Relaxed structures from a DFT study of these cases:
- Cu in place of one Al atom in the top plane of the Al/Co-terminated CoAl(110) surface
- Cu in place of one Al atom 2.1 Å below the Al/Co-terminated CoAl(110) surface
- Cu in place of one Al atom 4.1 Å below the Al/Co-terminated CoAl(110) surface

They can include metastable forms, forms that only their symmetry keeps from distorting, and reference structures, such as a clean host or a free molecule. Many lattices were held, and may come from another functional. Learned potentials proposed many of the starting structures, and made any amorphous part.

A slab (35 Al, 36 Co and 1 Cu atoms), relaxed in rev-vdW-DF2 with the first 24 atoms held:
72
Lattice="8.509 0 0 -2.8363 8.0223 0 0 0 23.5" pbc="T T F"
Al 0 0 5.5
Co 6.145 0.669 5.5
Al 3.782 1.337 5.5
Co 1.418 2.006 5.5
Al -0.945 2.674 5.5
Co 5.2 3.343 5.5
Al 2.836 4.011 5.5
Co 0.473 4.68 5.5
Al -1.891 5.348 5.5
Co 4.255 6.017 5.5
Al 1.891 6.685 5.5
Co -0.473 7.354 5.5
Co 4.255 0 7.506
Al 1.891 0.669 7.506
Co -0.473 1.337 7.506
Al 5.673 2.006 7.506
Co 3.309 2.674 7.506
Al 0.945 3.343 7.506
Co -1.418 4.011 7.506
Al 4.727 4.68 7.506
Co 2.364 5.348 7.506
Al 0 6.017 7.506
Co -2.364 6.685 7.506
Al 3.782 7.354 7.506
Al 0 -0.001 9.506
Co 6.146 0.668 9.511
Al 3.782 1.337 9.505
Co 1.418 2.006 9.51
Al -0.946 2.674 9.505
Co 5.199 3.343 9.511
Al 2.837 4.012 9.506
Co 0.472 4.68 9.51
Al -1.892 5.349 9.506
Co 4.255 6.017 9.515
Al 1.892 6.685 9.506
Co -0.472 7.354 9.51
Al 1.89 0.668 11.524
Co -0.47 1.338 11.505
Al 5.673 2.006 11.522
Co 3.307 2.674 11.505
Al 0.946 3.344 11.524
Co -1.417 4.013 11.503
Al 4.728 4.678 11.533
Co 2.363 5.349 11.508
Al 0 6.017 11.523
Co -2.363 6.685 11.508
Al 3.782 7.355 11.533
Co 1.417 8.021 11.503
Co 6.144 0.672 13.509
Al 3.785 1.336 13.515
Co 1.418 2.006 13.505
Al 7.56 2.675 13.516
Co 5.201 3.339 13.509
Al 2.837 4.013 13.526
Co 0.476 4.684 13.508
Al -1.89 5.349 13.526
Co 4.255 6.017 13.522
Al 1.89 6.685 13.526
Co -0.476 7.35 13.508
Al 5.673 8.02 13.526
Co 4.22 0.003 15.429
Co -0.458 1.363 15.426
Co 3.295 2.649 15.426
Co -1.383 4.008 15.429
Co 2.385 5.361 15.452
Co 6.125 6.672 15.452
Al 1.864 0.656 15.63
Cu 5.673 2.006 15.585
Al 0.972 3.355 15.631
Al 4.746 4.626 15.637
Al 0 6.017 15.643
Al 3.764 7.408 15.636

A slab (35 Al, 36 Co and 1 Cu atoms), relaxed in rev-vdW-DF2 with the first 24 atoms held:
72
Lattice="8.509 0 0 -2.8363 8.0223 0 0 0 23.5" pbc="T T F"
Al 0 0 5.5
Co 6.145 0.669 5.5
Al 3.782 1.337 5.5
Co 1.418 2.006 5.5
Al -0.945 2.674 5.5
Co 5.2 3.343 5.5
Al 2.836 4.011 5.5
Co 0.473 4.68 5.5
Al -1.891 5.348 5.5
Co 4.255 6.017 5.5
Al 1.891 6.685 5.5
Co -0.473 7.354 5.5
Co 4.255 0 7.506
Al 1.891 0.669 7.506
Co -0.473 1.337 7.506
Al 5.673 2.006 7.506
Co 3.309 2.674 7.506
Al 0.945 3.343 7.506
Co -1.418 4.011 7.506
Al 4.727 4.68 7.506
Co 2.364 5.348 7.506
Al 0 6.017 7.506
Co -2.364 6.685 7.506
Al 3.782 7.354 7.506
Al 0 0 9.506
Co 6.147 0.67 9.508
Al 3.781 1.338 9.505
Co 1.415 2.006 9.51
Al -0.944 2.675 9.509
Co 5.202 3.345 9.51
Al 2.836 4.011 9.507
Co 0.471 4.678 9.509
Al 6.616 5.347 9.509
Co 4.258 6.016 9.51
Al 1.892 6.684 9.505
Co -0.474 7.353 9.508
Co 4.255 0 11.499
Al 1.89 0.667 11.524
Co -0.471 1.34 11.506
Al 5.675 2.006 11.524
Co 3.314 2.661 11.491
Al 0.967 3.351 11.546
Co -1.418 4.011 11.506
Al 4.706 4.672 11.546
Co 2.36 5.362 11.491
Al -0.001 6.017 11.523
Co 6.144 6.682 11.506
Al 3.784 7.356 11.524
Al 0.001 0 13.528
Co 6.146 0.67 13.509
Al 3.779 1.345 13.508
Co 1.421 1.996 13.512
Al -0.947 2.677 13.527
Co 5.202 3.333 13.513
Cu 2.837 4.011 13.495
Co 0.471 4.69 13.513
Al -1.888 5.346 13.527
Co 4.253 6.026 13.512
Al 1.895 6.677 13.508
Co -0.472 7.353 13.509
Co 4.256 0 15.437
Co 3.316 2.657 15.418
Co 2.359 5.367 15.418
Co 8.034 1.336 15.45
Co -1.417 4.011 15.452
Co -2.359 6.687 15.45
Al 1.892 0.669 15.647
Al 0.96 3.348 15.601
Al 4.715 4.676 15.601
Al 3.783 7.355 15.647
Al 5.673 2.006 15.65
Al 0.001 6.017 15.65

A slab (35 Al, 36 Co and 1 Cu atoms), relaxed in rev-vdW-DF2 with the first 24 atoms held:
72
Lattice="8.509 0 0 -2.8363 8.0223 0 0 0 23.5" pbc="T T F"
Al 0 0 5.5
Co 6.145 0.669 5.5
Al 3.782 1.337 5.5
Co 1.418 2.006 5.5
Al -0.945 2.674 5.5
Co 5.2 3.343 5.5
Al 2.836 4.011 5.5
Co 0.473 4.68 5.5
Al -1.891 5.348 5.5
Co 4.255 6.017 5.5
Al 1.891 6.685 5.5
Co -0.473 7.354 5.5
Co 4.255 0 7.506
Al 1.891 0.669 7.506
Co -0.473 1.337 7.506
Al 5.673 2.006 7.506
Co 3.309 2.674 7.506
Al 0.945 3.343 7.506
Co -1.418 4.011 7.506
Al 4.727 4.68 7.506
Co 2.364 5.348 7.506
Al 0 6.017 7.506
Co -2.364 6.685 7.506
Al 3.782 7.354 7.506
Al 0.001 0 9.506
Co 6.146 0.667 9.505
Al 3.782 1.338 9.506
Co 1.419 2.006 9.513
Al -0.945 2.674 9.506
Co 5.2 3.345 9.505
Al 2.836 4.012 9.506
Co 0.476 4.671 9.494
Al -1.871 5.356 9.526
Co 4.255 6.017 9.503
Al 1.872 6.678 9.526
Co -0.475 7.363 9.494
Co 4.267 0.014 11.507
Al 1.902 0.643 11.52
Co -0.467 1.339 11.507
Al 5.673 2.006 11.523
Co 3.305 2.673 11.507
Al 0.936 3.369 11.519
Co 7.08 3.999 11.507
Al 4.724 4.681 11.522
Co 2.379 5.345 11.507
Cu 0.001 6.017 11.514
Co 6.132 6.69 11.507
Al 3.787 7.354 11.522
Al 0.002 0.001 13.526
Co 6.148 0.667 13.509
Al 3.784 1.339 13.525
Co 1.42 2.006 13.498
Al -0.946 2.674 13.525
Co 5.2 3.346 13.509
Al 2.837 4.012 13.526
Co 0.477 4.671 13.513
Al -1.87 5.356 13.503
Co 4.256 6.017 13.51
Al 1.872 6.678 13.504
Co -0.474 7.364 13.514
Co -0.469 1.34 15.445
Co 3.312 2.675 15.445
Co 7.086 4.015 15.442
Co 2.369 5.356 15.443
Co -2.362 6.68 15.443
Co 1.429 8.021 15.442
Al 1.896 0.667 15.621
Al 5.676 2.008 15.635
Al 0.947 3.348 15.621
Al 4.728 4.683 15.632
Al 0.003 6.018 15.625
Al 3.788 7.354 15.632
